Relaxed structures from a DFT study of these cases:
- tricarbonyl(trimethylenemethane)ruthenium adsorbed on a full inhibitor layer of ethanethiol (bound by EtSH → C2H5S* + ½ H2; 6.1 per nm²) on bare Cu(111)
- the reaction [C2H5S]* + Ru(tmm)(CO)3 → [C2H5S]Ru(tmm)(CO)2* + CO (Ru(tmm)(CO)3 = tricarbonyl(trimethylenemethane)ruthenium) at a full inhibitor layer of ethanethiol (bound by EtSH → C2H5S* + ½ H2; 6.1 per nm²) on bare Cu(111)
- the reaction Ru(tmm)(CO)3 → Ru(tmm)(CO)2* + CO* (Ru(tmm)(CO)3 = tricarbonyl(trimethylenemethane)ruthenium) at a full inhibitor layer of ethanethiol (bound by EtSH → C2H5S* + ½ H2; 6.1 per nm²) on bare Cu(111)
- tricarbonyl(trimethylenemethane)ruthenium adsorbed on a full inhibitor layer of ethanethiol (bound by EtSH → C2H5S* + ½ H2; 6.1 per nm²), less one molecule per cell, on bare Cu(111)
- the reaction Ru(tmm)(CO)3 → Ru(tmm)(CO)2* + CO* (Ru(tmm)(CO)3 = tricarbonyl(trimethylenemethane)ruthenium) at a full inhibitor layer of ethanethiol (bound by EtSH → C2H5S* + ½ H2; 6.1 per nm²), less one molecule per cell, on bare Cu(111)
- the reaction [C2H5S]* + Ru(tmm)(CO)3 → [C2H5S]Ru(tmm)(CO)2* + CO (Ru(tmm)(CO)3 = tricarbonyl(trimethylenemethane)ruthenium) at a full inhibitor layer of ethanethiol (bound by EtSH → C2H5S* + ½ H2; 6.1 per nm²), less one molecule per cell, on bare Cu(111)

They can include metastable forms and reference structures, such as a clean host or a free molecule. Learned potentials proposed many of the starting structures, and made any amorphous part.

A slab (C25Cu108H51O3RuS9), relaxed in r2SCAN+rVV10 with the first 54 atoms held:
197
Lattice="13.0813 0 0 -6.5407 11.3288 0 0 0 30" pbc="T T F"
Cu 2.907 0 6
Cu 7.267 0 6
Cu 11.628 0 6
Cu 0.727 1.259 6
Cu 5.087 1.259 6
Cu 9.448 1.259 6
Cu -1.454 2.518 6
Cu 2.907 2.518 6
Cu 7.267 2.518 6
Cu 0.727 3.776 6
Cu 5.087 3.776 6
Cu 9.448 3.776 6
Cu -1.454 5.035 6
Cu 2.907 5.035 6
Cu 7.267 5.035 6
Cu -3.634 6.294 6
Cu 0.727 6.294 6
Cu 5.087 6.294 6
Cu -1.454 7.553 6
Cu 2.907 7.553 6
Cu 7.267 7.553 6
Cu -3.634 8.811 6
Cu 0.727 8.811 6
Cu 5.087 8.811 6
Cu -5.814 10.07 6
Cu -1.453 10.07 6
Cu 2.907 10.07 6
Cu 1.454 0 8.056
Cu 5.814 0 8.056
Cu 10.174 0 8.056
Cu -0.727 1.259 8.056
Cu 3.634 1.259 8.056
Cu 7.994 1.259 8.056
Cu 1.454 2.518 8.056
Cu 5.814 2.518 8.056
Cu 10.174 2.518 8.056
Cu -0.727 3.776 8.056
Cu 3.634 3.776 8.056
Cu 7.994 3.776 8.056
Cu -2.907 5.035 8.056
Cu 1.454 5.035 8.056
Cu 5.814 5.035 8.056
Cu -0.727 6.294 8.056
Cu 3.634 6.294 8.056
Cu 7.994 6.294 8.056
Cu -2.907 7.553 8.056
Cu 1.454 7.553 8.056
Cu 5.814 7.553 8.056
Cu -5.087 8.811 8.056
Cu -0.727 8.811 8.056
Cu 3.634 8.811 8.056
Cu -2.907 10.07 8.056
Cu 1.454 10.07 8.056
Cu 5.814 10.07 8.056
Cu 2.142 1.243 10.131
Cu 6.533 1.247 10.109
Cu 10.869 1.227 10.094
Cu 0.008 2.518 10.086
Cu 4.342 2.514 10.083
Cu 8.722 2.52 10.096
Cu 2.166 3.747 10.102
Cu -2.183 3.799 10.057
Cu 6.534 3.779 10.108
Cu -0.033 5.026 10.11
Cu 4.354 5.033 10.07
Cu 8.718 5.025 10.105
Cu 2.162 6.312 10.107
Cu 6.544 6.308 10.115
Cu -0.006 7.518 10.118
Cu 4.361 7.528 10.105
Cu 8.725 7.498 10.135
Cu -2.19 8.787 10.079
Cu 2.167 8.806 10.119
Cu 6.549 8.797 10.097
Cu -0.01 10.048 10.128
Cu -4.368 10.072 10.118
Cu 4.355 10.07 10.13
Cu -2.197 11.304 10.089
Cu 2.168 11.293 10.118
Cu 6.534 11.304 10.14
Cu -2.162 6.279 10.154
Cu 11.569 2.541 11.96
Cu 2.904 5.03 12.041
Cu 9.417 1.247 12.141
Cu 5.058 1.251 12.087
Cu 7.228 2.58 12.119
Cu 5.004 3.736 12.118
Cu 0.706 3.781 12.143
Cu 9.469 3.753 12.111
Cu 7.34 5.083 12.129
Cu -3.637 8.778 12.087
Cu 5.128 8.788 12.079
Cu -1.555 10.092 12.13
Cu 0.658 1.277 12.202
Cu 2.884 2.536 12.162
Cu -3.568 6.269 12.215
Cu 0.73 6.267 12.162
Cu 5.097 6.274 12.157
Cu 2.933 7.505 12.182
Cu 7.31 7.548 12.228
Cu -1.459 7.555 12.157
Cu 0.762 8.742 12.166
Cu -5.811 10.077 12.195
Cu 2.888 10.056 12.2
Cu 0.671 11.245 12.162
Cu -3.667 11.308 12.178
Cu 5.052 11.312 12.212
S 7.928 1.204 13.88
S 10.246 4.833 13.932
S 5.884 4.908 13.866
S -0.724 8.887 13.911
S 3.045 1.273 14.031
S 3.496 8.766 13.995
S 12.306 1.262 14.092
Cu -0.983 3.494 14.109
S 0.619 5.07 14.103
S 7.199 8.856 14.103
H 2.85 5.691 14.576
H 2.668 3.939 14.741
H -3.72 8.089 14.786
H -3.777 9.852 14.785
H 5.124 0.348 14.862
H 5.143 2.117 14.904
H 8.142 4.12 14.874
C 2.221 4.902 14.998
C 4.539 1.233 15.123
C -4.318 8.95 15.083
H 1.777 7.6 15.209
H 2.91 11.183 15.151
H 0.89 0.023 15.28
C 9.093 4.425 15.311
H 4.572 6.29 15.345
H -2.034 7.446 15.324
H 1.553 9.341 15.276
C 8.978 0.817 15.351
H 9.771 1.565 15.375
C -1.056 7.907 15.446
C 2.289 8.545 15.385
C 5.532 5.786 15.455
H 6.292 6.563 15.543
H -0.322 7.099 15.451
C 0.069 0.647 15.625
H 8.418 6.414 15.702
H 9.525 3.561 15.819
H 5.286 10.326 15.967
H 0.486 1.53 16.113
C 8.93 5.613 16.233
H 7.337 0.076 16.547
H 4.753 4.055 16.488
C 2.045 5.067 16.498
C 5.637 11.214 16.496
C 8.138 0.816 16.61
C 4.088 1.199 16.571
H 6.492 4.254 16.645
C 5.546 4.795 16.602
H -3.19 6.003 16.575
C -4.62 8.948 16.573
H -1.659 9.628 16.614
H 1.299 5.829 16.738
C 2.976 8.581 16.735
C -0.979 8.777 16.683
H 3.484 0.311 16.775
H 11.318 0.499 16.769
H 7.675 1.794 16.772
H 3.482 2.075 16.816
H 3.789 7.854 16.794
H 7.728 8.183 16.836
H 0.028 9.166 16.835
H -1.98 4.258 16.884
H 3.396 9.566 16.941
H -5.021 9.91 16.891
H -0.214 3.801 16.998
H 1.734 4.13 16.965
H 2.982 5.367 16.968
H 8.339 5.356 17.117
H -3.713 8.752 17.149
H 4.955 1.186 17.239
C -1.196 3.774 17.447
H 6.124 10.895 17.423
H 8.757 0.582 17.482
H 2.258 8.344 17.526
H 5.401 5.311 17.557
H -1.253 8.194 17.568
C -1.525 2.713 18.344
H 9.468 3.289 18.465
H 0.555 2.256 18.755
C 10.295 2.844 19.006
C -0.446 2.267 19.17
O -2.985 6.806 19.392
C -2.309 5.888 19.492
Ru -1.216 4.325 19.626
C 0.468 5.232 19.675
O 1.481 5.764 19.681
H 10.033 2.133 19.78
H -0.647 1.539 19.946
C -1.4 4.08 21.514
O -1.522 3.881 22.633

A slab (C23Cu108H46O3RuS8), relaxed in r2SCAN+rVV10 with the first 54 atoms held:
189
Lattice="13.0813 0 0 -6.5407 11.3288 0 0 0 27.5" pbc="T T F"
Cu 2.907 0 6
Cu 7.267 0 6
Cu 11.628 0 6
Cu 0.727 1.259 6
Cu 5.087 1.259 6
Cu 9.448 1.259 6
Cu -1.454 2.518 6
Cu 2.907 2.518 6
Cu 7.267 2.518 6
Cu 0.727 3.776 6
Cu 5.087 3.776 6
Cu 9.448 3.776 6
Cu -1.454 5.035 6
Cu 2.907 5.035 6
Cu 7.267 5.035 6
Cu -3.634 6.294 6
Cu 0.727 6.294 6
Cu 5.087 6.294 6
Cu -1.454 7.553 6
Cu 2.907 7.553 6
Cu 7.267 7.553 6
Cu -3.634 8.811 6
Cu 0.727 8.811 6
Cu 5.087 8.811 6
Cu -5.814 10.07 6
Cu -1.453 10.07 6
Cu 2.907 10.07 6
Cu 1.454 0 8.055
Cu 5.814 0 8.055
Cu 10.174 0 8.055
Cu -0.727 1.259 8.055
Cu 3.634 1.259 8.055
Cu 7.994 1.259 8.055
Cu 1.454 2.518 8.055
Cu 5.814 2.518 8.055
Cu 10.174 2.518 8.055
Cu -0.727 3.776 8.055
Cu 3.634 3.776 8.055
Cu 7.994 3.776 8.055
Cu -2.907 5.035 8.055
Cu 1.454 5.035 8.055
Cu 5.814 5.035 8.055
Cu -0.727 6.294 8.055
Cu 3.634 6.294 8.055
Cu 7.994 6.294 8.055
Cu -2.907 7.553 8.055
Cu 1.454 7.553 8.055
Cu 5.814 7.553 8.055
Cu -5.087 8.811 8.055
Cu -0.727 8.811 8.055
Cu 3.634 8.811 8.055
Cu -2.907 10.07 8.055
Cu 1.454 10.07 8.055
Cu 5.814 10.07 8.055
Cu 2.174 1.244 10.129
Cu 6.516 1.245 10.129
Cu 10.899 1.26 10.118
Cu -0.001 2.526 10.123
Cu 4.353 2.511 10.092
Cu 8.709 2.523 10.087
Cu 2.168 3.745 10.115
Cu 6.539 3.747 10.107
Cu 10.9 3.752 10.123
Cu 0.002 5.025 10.099
Cu 4.363 5.027 10.104
Cu 8.693 5.008 10.133
Cu -2.181 6.288 10.066
Cu 2.17 6.3 10.094
Cu 6.54 6.293 10.11
Cu 0.014 7.537 10.114
Cu 4.362 7.537 10.094
Cu 8.704 7.533 10.07
Cu -2.209 8.805 10.102
Cu 2.176 8.815 10.118
Cu 6.53 8.799 10.145
Cu -4.367 10.071 10.101
Cu -0.012 10.065 10.078
Cu 4.358 10.066 10.087
Cu -2.181 11.299 10.097
Cu 2.187 11.326 10.115
Cu 6.546 11.313 10.104
Cu 5.057 1.218 12.147
Cu 0.767 1.276 12.144
Cu 9.451 1.305 12.138
Cu 5.091 3.725 12.129
Cu 2.917 5.042 12.073
Cu -1.476 5.075 12.098
Cu -3.62 6.268 12.096
Cu -1.487 7.521 12.088
Cu 2.899 7.504 12.127
Cu -3.657 8.763 12.127
Cu 0.73 8.814 12.136
Cu 5.087 8.822 12.146
Cu -3.616 11.271 12.149
Cu 0.73 11.315 12.126
Cu 5.088 11.308 12.109
Cu 7.222 2.453 12.171
Cu -1.445 2.604 12.201
Cu 2.916 2.576 12.173
Cu 0.746 3.807 12.21
Cu 9.479 3.814 12.195
Cu 7.27 5.009 12.175
Cu 0.717 6.338 12.198
Cu 5.084 6.347 12.154
Cu 7.297 7.495 12.174
Cu -1.506 9.991 12.156
Cu -5.798 10.111 12.178
Cu 2.919 10.162 12.161
S -0.664 1.322 13.893
S 5.709 5.099 13.926
S 3.554 8.834 13.892
S -0.117 9.964 13.936
S 3.51 1.324 13.964
S 8.617 2.511 13.961
S 7.866 8.813 13.978
S 0.676 5.113 14.084
H 2.825 6.003 14.77
H -3.031 8.094 14.752
H 2.786 4.239 14.893
H 8.365 0.346 14.983
H 5.295 2.593 14.969
H -3.276 9.835 14.986
H 5.575 0.843 15.108
H 10.042 0.924 15.08
H 1.077 2.452 15.092
C 2.223 5.153 15.101
H 7.365 6.363 15.101
H -0.614 7.886 15.058
C -3.735 8.85 15.107
C 8.996 1.205 15.223
C 4.834 1.637 15.229
H 1.093 8.327 15.21
H 5.223 9.964 15.183
H 7.59 4.616 15.345
C 6.857 5.426 15.339
H 5.379 8.211 15.325
C 0.071 8.706 15.284
C 0.203 1.894 15.427
C 4.669 9.039 15.352
H 1.214 0.025 15.724
O -2.595 5.627 15.834
H -0.489 2.58 15.919
C 0.583 0.712 16.291
C -4.168 8.586 16.535
H 12.782 0.172 16.64
C 4.233 1.647 16.619
C 8.738 1.746 16.613
C 1.86 5.273 16.568
C 6.066 5.51 16.63
H 5.267 6.251 16.557
H 8.44 7.606 16.62
C 3.858 9.071 16.631
C -0.207 9.351 16.626
H 3.139 9.892 16.617
H 7.692 2.042 16.735
H 3.485 2.437 16.724
H -1.218 9.761 16.663
H 9.362 2.618 16.818
H 1.297 6.19 16.755
H 3.305 8.14 16.775
H 0.493 10.168 16.819
H 3.751 0.694 16.85
H 1.246 4.429 16.896
H 5.609 4.549 16.879
C -2.412 5.396 16.938
H -4.879 9.338 16.882
H 1.137 1.054 17.169
H 2.765 5.297 17.184
H -3.299 8.597 17.2
H 8.967 0.982 17.364
H 5.017 1.819 17.364
H -0.1 8.619 17.431
H 6.716 5.805 17.459
H 4.52 9.209 17.491
H 8.136 4.39 18.428
O -0.77 2.345 18.684
C -1.276 3.372 18.685
Ru -2.193 5.04 18.818
H 8.625 6.788 18.81
C -0.649 6.129 19.105
C 8.864 4.155 19.194
O 0.262 6.781 19.341
H 8.894 3.121 19.515
C -3.736 6.492 19.561
C 9.265 5.175 20.112
H -3.331 7.289 20.171
C -2.737 4.815 20.978
H 10.404 3.797 21.341
H -2.307 5.575 21.618

A slab (C23Cu108H46O3RuS8), relaxed in r2SCAN+rVV10 with the first 54 atoms held:
189
Lattice="13.0813 0 0 -6.5407 11.3288 0 0 0 27.5" pbc="T T F"
Cu 2.907 0 6
Cu 7.267 0 6
Cu 11.628 0 6
Cu 0.727 1.259 6
Cu 5.087 1.259 6
Cu 9.448 1.259 6
Cu -1.454 2.518 6
Cu 2.907 2.518 6
Cu 7.267 2.518 6
Cu 0.727 3.776 6
Cu 5.087 3.776 6
Cu 9.448 3.776 6
Cu -1.454 5.035 6
Cu 2.907 5.035 6
Cu 7.267 5.035 6
Cu -3.634 6.294 6
Cu 0.727 6.294 6
Cu 5.087 6.294 6
Cu -1.454 7.553 6
Cu 2.907 7.553 6
Cu 7.267 7.553 6
Cu -3.634 8.811 6
Cu 0.727 8.811 6
Cu 5.087 8.811 6
Cu -5.814 10.07 6
Cu -1.453 10.07 6
Cu 2.907 10.07 6
Cu 1.454 0 8.055
Cu 5.814 0 8.055
Cu 10.174 0 8.055
Cu -0.727 1.259 8.055
Cu 3.634 1.259 8.055
Cu 7.994 1.259 8.055
Cu 1.454 2.518 8.055
Cu 5.814 2.518 8.055
Cu 10.174 2.518 8.055
Cu -0.727 3.776 8.055
Cu 3.634 3.776 8.055
Cu 7.994 3.776 8.055
Cu -2.907 5.035 8.055
Cu 1.454 5.035 8.055
Cu 5.814 5.035 8.055
Cu -0.727 6.294 8.055
Cu 3.634 6.294 8.055
Cu 7.994 6.294 8.055
Cu -2.907 7.553 8.055
Cu 1.454 7.553 8.055
Cu 5.814 7.553 8.055
Cu -5.087 8.811 8.055
Cu -0.727 8.811 8.055
Cu 3.634 8.811 8.055
Cu -2.907 10.07 8.055
Cu 1.454 10.07 8.055
Cu 5.814 10.07 8.055
Cu 2.175 1.241 10.133
Cu 6.507 1.258 10.102
Cu 10.889 1.255 10.099
Cu 0.009 2.524 10.113
Cu 4.357 2.521 10.09
Cu 8.707 2.521 10.082
Cu 2.171 3.749 10.104
Cu 10.906 3.743 10.114
Cu 6.54 3.752 10.106
Cu 0.004 5.027 10.094
Cu 4.362 5.028 10.107
Cu 8.698 5.015 10.121
Cu -2.176 6.295 10.078
Cu 2.176 6.307 10.095
Cu 6.533 6.286 10.083
Cu 0.016 7.534 10.111
Cu 4.363 7.541 10.094
Cu 8.713 7.547 10.087
Cu -2.205 8.809 10.11
Cu 2.167 8.811 10.134
Cu 6.523 8.809 10.122
Cu -4.365 10.068 10.125
Cu -0.009 10.052 10.085
Cu 4.362 10.081 10.098
Cu -2.184 11.294 10.107
Cu 2.191 11.322 10.103
Cu 6.542 11.317 10.139
Cu 5.057 1.234 12.138
Cu 9.433 1.297 12.129
Cu 5.106 3.749 12.148
Cu -1.475 5.036 12.096
Cu 2.919 5.044 12.074
Cu 9.46 6.266 12.104
Cu -1.462 7.513 12.095
Cu 2.914 7.5 12.146
Cu 7.253 7.507 12.097
Cu 5.059 8.836 12.141
Cu 0.702 11.324 12.06
Cu 11.571 0.015 12.155
Cu 0.783 1.302 12.169
Cu -1.429 2.524 12.17
Cu 7.218 2.47 12.166
Cu 2.938 2.593 12.151
Cu 0.742 3.783 12.189
Cu 9.483 3.798 12.163
Cu 7.28 5.024 12.159
Cu 0.735 6.315 12.176
Cu 5.093 6.341 12.154
Cu -3.603 8.763 12.171
Cu 0.741 8.796 12.187
Cu -1.469 10.039 12.176
Cu 7.246 10.086 12.185
Cu 2.883 10.154 12.161
Cu -3.62 11.271 12.178
S 3.481 8.814 13.915
S -5.001 8.891 13.935
S -0.578 1.029 13.968
S 3.43 1.341 13.955
S 8.578 2.34 13.967
S 5.713 5.113 13.956
S 0.773 5.07 14.051
S -0.411 9.405 14.051
H -0.821 7.105 14.693
H 2.934 4.242 14.76
H 7.86 0.218 14.896
H 5.453 2.307 14.872
H 2.832 6.007 14.89
H -2.232 8.129 15.008
H 5.418 0.536 15.054
H 9.601 0.453 15.066
H 10.937 2.504 15.074
H 7.78 4.566 15.063
C 2.304 5.072 15.088
H 7.48 6.317 15.071
H 5.393 7.927 15.08
C -1.145 8.067 15.094
H 5.356 9.701 15.135
C 8.629 0.938 15.185
C 4.836 1.454 15.165
H -0.485 3.106 15.166
C 7.03 5.337 15.244
C -1.111 2.219 15.284
C 4.757 8.795 15.26
H -3.419 10.106 15.283
C -4.462 9.827 15.441
H -5.061 10.74 15.464
O -2.862 5.301 16.112
C 1.923 4.937 16.549
C -0.661 8.244 16.52
C 8.423 1.478 16.583
C 4.28 1.609 16.568
C 6.419 5.211 16.625
H -4.048 8.062 16.622
H 0.431 8.259 16.554
C 4.069 8.737 16.61
H 11.527 0.68 16.75
C 12.133 1.584 16.651
H 7.455 1.975 16.675
H 3.695 2.526 16.662
H 1.404 3.994 16.738
H 5.914 4.25 16.744
H 3.472 7.828 16.709
C -4.651 8.972 16.678
H 3.405 9.593 16.75
H 3.635 0.768 16.832
H 0.094 1.32 16.842
H 9.197 2.204 16.837
H 5.689 6.002 16.815
H 7.385 8.675 16.796
H 1.266 5.751 16.864
H -1.024 9.182 16.951
H -1.01 7.418 17.145
H 2.82 4.96 17.176
H 8.464 0.668 17.318
H 5.099 1.648 17.293
C -2.823 5.239 17.253
H -1.266 2.289 17.427
H 7.205 5.275 17.385
H 4.813 8.748 17.413
H -4.353 9.532 17.571
H -2.687 8.001 18.738
H 8.159 7.002 18.808
Ru -2.748 5.177 19.173
C -0.924 4.617 19.285
C 9.543 3.455 19.424
O 0.172 4.309 19.397
C 8.488 6.375 19.628
C -2.397 7.361 19.561
O 9.044 2.451 19.652
H -1.437 7.575 20.016
H 7.715 5.814 20.139
C -3.421 6.757 20.353
C -2.962 5.802 21.314
H -2.018 5.979 21.813
H 9.388 5.225 21.867

A slab (C16Cu108H40S8), relaxed in r2SCAN+rVV10 with the first 54 atoms held:
172
Lattice="13.0813 0 0 -6.5407 11.3288 0 0 0 25" pbc="T T F"
Cu 2.907 0 6
Cu 7.267 0 6
Cu 11.628 0 6
Cu 0.727 1.259 6
Cu 5.087 1.259 6
Cu 9.448 1.259 6
Cu -1.454 2.518 6
Cu 2.907 2.518 6
Cu 7.267 2.518 6
Cu 0.727 3.776 6
Cu 5.087 3.776 6
Cu 9.448 3.776 6
Cu -1.454 5.035 6
Cu 2.907 5.035 6
Cu 7.267 5.035 6
Cu -3.634 6.294 6
Cu 0.727 6.294 6
Cu 5.087 6.294 6
Cu -1.454 7.553 6
Cu 2.907 7.553 6
Cu 7.267 7.553 6
Cu -3.634 8.811 6
Cu 0.727 8.811 6
Cu 5.087 8.811 6
Cu -5.814 10.07 6
Cu -1.453 10.07 6
Cu 2.907 10.07 6
Cu 1.454 0 8.056
Cu 5.814 0 8.056
Cu 10.174 0 8.056
Cu -0.727 1.259 8.056
Cu 3.634 1.259 8.056
Cu 7.994 1.259 8.056
Cu 1.454 2.518 8.056
Cu 5.814 2.518 8.056
Cu 10.174 2.518 8.056
Cu -0.727 3.776 8.056
Cu 3.634 3.776 8.056
Cu 7.994 3.776 8.056
Cu -2.907 5.035 8.056
Cu 1.454 5.035 8.056
Cu 5.814 5.035 8.056
Cu -0.727 6.294 8.056
Cu 3.634 6.294 8.056
Cu 7.994 6.294 8.056
Cu -2.907 7.553 8.056
Cu 1.454 7.553 8.056
Cu 5.814 7.553 8.056
Cu -5.087 8.811 8.056
Cu -0.727 8.811 8.056
Cu 3.634 8.811 8.056
Cu -2.907 10.07 8.056
Cu 1.454 10.07 8.056
Cu 5.814 10.07 8.056
Cu 2.164 1.24 10.138
Cu 6.509 1.258 10.106
Cu 10.899 1.251 10.121
Cu 0.001 2.523 10.119
Cu 4.346 2.52 10.091
Cu 8.705 2.516 10.084
Cu 2.166 3.739 10.114
Cu 6.537 3.747 10.104
Cu 10.896 3.756 10.093
Cu 0.002 5.025 10.103
Cu 4.36 5.027 10.103
Cu 8.69 5.015 10.114
Cu -2.172 6.305 10.095
Cu 2.166 6.302 10.104
Cu 6.537 6.291 10.103
Cu 0.004 7.528 10.127
Cu 4.36 7.528 10.099
Cu 8.713 7.54 10.077
Cu -2.191 8.8 10.139
Cu 2.172 8.804 10.126
Cu 6.529 8.799 10.143
Cu -4.36 10.068 10.108
Cu -0.001 10.056 10.068
Cu 4.367 10.066 10.093
Cu -2.187 11.306 10.085
Cu 2.193 11.322 10.097
Cu 6.543 11.315 10.105
Cu 5.065 1.245 12.129
Cu 9.455 1.285 12.134
Cu -1.46 2.6 12.145
Cu 5.097 3.726 12.14
Cu 9.463 3.8 12.148
Cu -1.48 5.036 12.095
Cu 2.923 5.018 12.073
Cu 9.451 6.25 12.094
Cu 2.906 7.479 12.15
Cu -3.634 8.77 12.148
Cu 0.736 8.82 12.149
Cu 5.075 8.798 12.142
Cu -1.434 10.116 12.125
Cu 2.887 10.147 12.138
Cu 0.72 11.323 12.071
Cu 5.077 11.276 12.145
Cu 0.743 1.28 12.168
Cu 7.228 2.458 12.183
Cu 2.926 2.557 12.181
Cu 0.747 3.78 12.218
Cu 7.269 4.996 12.157
Cu 0.738 6.291 12.203
Cu 5.097 6.31 12.168
Cu -1.482 7.465 12.195
Cu 7.287 7.474 12.154
Cu -5.811 10.114 12.153
Cu -3.611 11.27 12.163
S 12.318 1.162 13.884
S -0.773 8.797 13.893
S 3.502 8.789 13.89
S 7.919 8.804 13.917
S 3.39 1.228 13.985
S 8.612 2.345 13.973
S 5.715 5.047 13.966
S 0.71 5.056 14.107
H 2.905 5.892 14.707
H 5.527 1.994 14.844
H 2.821 4.132 14.85
H 7.854 0.247 14.874
H 5.352 0.228 14.964
H 9.604 0.434 15.053
C 4.851 1.185 15.133
H 7.817 4.578 15.059
C 2.292 5.063 15.071
H 7.43 6.313 15.068
H 5.127 7.562 15.144
C 8.643 0.938 15.179
C 7.032 5.312 15.246
H 0.891 7.639 15.153
H -3.315 7.954 15.2
H 5.479 9.293 15.166
H -3.354 9.721 15.203
H -5.651 11.324 15.178
C 4.69 8.552 15.291
C -3.962 8.822 15.332
C 0.305 8.533 15.373
H 0.982 9.387 15.421
C 0.063 0.649 15.459
H 1.283 2.401 15.667
H 12.397 0.071 16.009
C 0.527 1.859 16.235
H -0.301 2.54 16.438
C 4.367 1.331 16.562
C 8.447 1.455 16.589
C 2.014 5.201 16.556
C 6.44 5.158 16.633
H -1.172 7.499 16.562
C -0.531 8.38 16.626
C 3.978 8.68 16.621
H 7.504 1.999 16.678
H 3.862 2.288 16.71
H 3.194 7.927 16.724
C -4.69 8.804 16.661
H 3.519 9.665 16.73
H 3.663 0.536 16.821
H 6.006 4.165 16.767
H 5.654 5.895 16.817
H 1.483 6.129 16.778
H 7.758 7.92 16.757
H -1.162 9.256 16.792
H -5.32 9.686 16.783
H 9.255 2.134 16.867
H 1.407 4.375 16.927
H 2.959 5.208 17.108
H 0.967 1.548 17.188
H 8.433 0.624 17.301
H 5.212 1.277 17.255
H 7.22 5.292 17.389
H 4.691 8.544 17.44
H 0.122 8.264 17.497
H -3.962 8.79 17.479
